Computed properties of KGeP (P63mc)

This crystal was derived from NaGeP (P63mc; itself a constructed crystal) by replacing Na by K.

Method
We optimised the atoms and lattice with plane-wave r2SCAN in VASP, keeping the symmetry. We then ran G0W0@HSE06 (VASP) on the result. For comparison we relaxed it with PBEsol (VASP).

Computing times, on virtual CPUs of a shared Intel Xeon server
Method | k-points | One run
r2SCAN (VASP) | 12×12×3 | not given
r2SCAN (GPAW) | 12×12×3 | 3.6 min on 2 CPUs
PBEsol (VASP) | 12×12×3 | not given
HSE06 (VASP) | 7×7×2 | not given
G0W0@HSE06 (VASP) | 5×5×2 | not given
evGW0@r2SCAN (VASP) | 5×5×2 | not given
One run is the wall time to compute the 6-atom cell from scratch, at fixed geometry with those k-points, plus any analysis of its bands, orbitals and charges, which differs between methods.

The G0W0@HSE06 k-mesh misses a band edge, which was reached by a step of 0.09 eV along the r2SCAN bands. The formation energy's elemental references include orthorhombic P.

Structure
The crystal is hexagonal (P63mc). Its primitive cell in extended XYZ format, in Å:
6
Lattice="3.7484 0 0 -1.8742 3.2462 0 0 0 12.3879" pbc="T T T"
K 0 2.164 0.009
K 1.874 1.082 6.203
P 0 2.164 3.807
P 1.874 1.082 10.001
Ge 0 0 2.678
Ge 0 0 8.872

Properties
Property | Method and value
Band gap (eV) | r2SCAN gives 1.04, G0W0@HSE06 gives 1.75, PBEsol gives 0.73
Formation energy (eV/atom) | r2SCAN gives −0.376, PBEsol gives −0.308
Volume per atom (Å³) | r2SCAN gives 25.12, PBEsol gives 24.64
Harmonic-mean electron mass (m_e) | r2SCAN gives 0.309, PBEsol gives 0.290
Harmonic-mean hole mass (m_e) | r2SCAN gives 0.40, PBEsol gives 0.32

In r2SCAN the gap is indirect. The self-consistent evGW0@r2SCAN in the program VASP gives a band gap of 1.67 eV. HLE16 in the program VASP disagrees on the harmonic-mean electron mass, giving 0.193 m_e.

Stability
At 0 K, the machine-learned potential PET-MAD-S 1.6 finds no imaginary vibration in a supercell of 24 atoms.